Relaxed crystal structures

LaNiGa3 (I4mm), relaxed in r2SCAN:
{"group": "I4mm", "cell": {"a": 4.281, "c": 10.221}, "sites": [["La", "2a", 0, 0, 0], ["Ni", "2a", 0, 0, 0.6405], ["Ga", "2a", 0, 0, 0.4094], ["Ga", "4b", 0, 0.5, 0.2467]]}

AcPtGa3 (I4mm), relaxed in r2SCAN:
{"group": "I4mm", "cell": {"a": 4.449, "c": 10.606}, "sites": [["Ac", "2a", 0, 0, 0], ["Pt", "2a", 0, 0, 0.6376], ["Ga", "2a", 0, 0, 0.4002], ["Ga", "4b", 0, 0.5, 0.2533]]}

ScNiB3 (R-3m), relaxed in r2SCAN:
{"group": "R-3m", "cell": {"a": 3.126, "c": 32.992}, "sites": [["Sc", "6c", 0, 0, 0.0537], ["Ni", "6c", 0, 0, 0.1412], ["B", "6c", 0, 0, 0.3333], ["B", "6c", 0, 0, 0.4405], ["B", "6c", 0, 0, 0.2255]]}

ScPdB3 (Cmcm), relaxed in r2SCAN:
{"group": "Cmcm", "cell": {"a": 3.479, "b": 18.359, "c": 3.128}, "sites": [["Sc", "4c", 0, 0.0729, 0.25], ["Pd", "4c", 0, 0.793, 0.25], ["B", "4c", 0, 0.3771, 0.25], ["B", "4c", 0, 0.4755, 0.25], ["B", "4c", 0, 0.6708, 0.25]]}

LaNiGa3 (Cmmm), relaxed in r2SCAN:
{"group": "Cmmm", "cell": {"a": 4.131, "b": 22.813, "c": 4.198}, "sites": [["La", "4j", 0, 0.1652, 0.5], ["Ni", "4i", 0, 0.3877, 0], ["Ga", "4j", 0, 0.4447, 0.5], ["Ga", "4i", 0, 0.0549, 0], ["Ga", "4i", 0, 0.2807, 0]]}

LaNiGa3 (Pmma), no spin, relaxed in r2SCAN:
{"group": "Pmma", "cell": {"a": 4.242, "b": 4.43, "c": 10.183}, "sites": [["La", "2f", 0.25, 0.5, 0.8193], ["Ni", "2e", 0.25, 0, 0.3093], ["Ga", "2e", 0.25, 0, 0.0709], ["Ga", "2e", 0.25, 0, 0.5827], ["Ga", "2f", 0.25, 0.5, 0.4111]]}

LuPtB3 (Cmcm), relaxed in r2SCAN:
{"group": "Cmcm", "cell": {"a": 3.592, "b": 18.519, "c": 3.228}, "sites": [["Lu", "4c", 0, 0.0744, 0.25], ["Pt", "4c", 0, 0.7917, 0.25], ["B", "4c", 0, 0.3745, 0.25], ["B", "4c", 0, 0.475, 0.25], ["B", "4c", 0, 0.6741, 0.25]]}

ScNiB3 (P-6m2), relaxed in r2SCAN:
{"group": "P-6m2", "cell": {"a": 3.114, "c": 22.173}, "sites": [["Ni", "1a", 0, 0, 0], ["Ni", "2g", 0, 0, 0.4294], ["Ni", "1d", "1/3", "2/3", 0.5], ["Sc", "2g", 0, 0, 0.138], ["Sc", "2g", 0, 0, 0.2986], ["B", "2h", "1/3", "2/3", 0.0625], ["B", "2i", "2/3", "1/3", 0.0625], ["B", "2h", "1/3", "2/3", 0.2189], ["B", "2i", "2/3", "1/3", 0.2188], ["B", "2h", "1/3", "2/3", 0.3793], ["B", "2i", "2/3", "1/3", 0.3778]]}

ScPdB3 (P-6m2), relaxed in PBEsol:
{"group": "P-6m2", "cell": {"a": 3.116, "c": 23.884}, "sites": [["Pd", "1a", 0, 0, 0], ["Pd", "2g", 0, 0, 0.4147], ["Pd", "1d", "1/3", "2/3", 0.5], ["Sc", "2g", 0, 0, 0.1363], ["Sc", "2g", 0, 0, 0.2839], ["B", "2h", "1/3", "2/3", 0.0685], ["B", "2i", "2/3", "1/3", 0.0685], ["B", "2h", "1/3", "2/3", 0.2104], ["B", "2i", "2/3", "1/3", 0.2102], ["B", "2h", "1/3", "2/3", 0.3536], ["B", "2i", "2/3", "1/3", 0.3533]]}

ScNiB3 (P3m1), relaxed in r2SCAN:
{"group": "P3m1", "cell": {"a": 3.125, "c": 16.566}, "sites": [["Sc", "1a", 0, 0, 0.1071], ["Sc", "1a", 0, 0, 0.3211], ["Sc", "1a", 0, 0, 0.5358], ["Ni", "1a", 0, 0, 0.721], ["Ni", "1b", "1/3", "2/3", 0.8266], ["Ni", "1a", 0, 0, 0.9324], ["B", "1b", "1/3", "2/3", -0.0007], ["B", "1c", "2/3", "1/3", 0.0014], ["B", "1b", "1/3", "2/3", 0.2146], ["B", "1c", "2/3", "1/3", 0.2146], ["B", "1b", "1/3", "2/3", 0.4273], ["B", "1c", "2/3", "1/3", 0.4274], ["B", "1b", "1/3", "2/3", 0.6348], ["B", "1c", "2/3", "1/3", 0.6375], ["B", "1c", "2/3", "1/3", 0.7843]]}
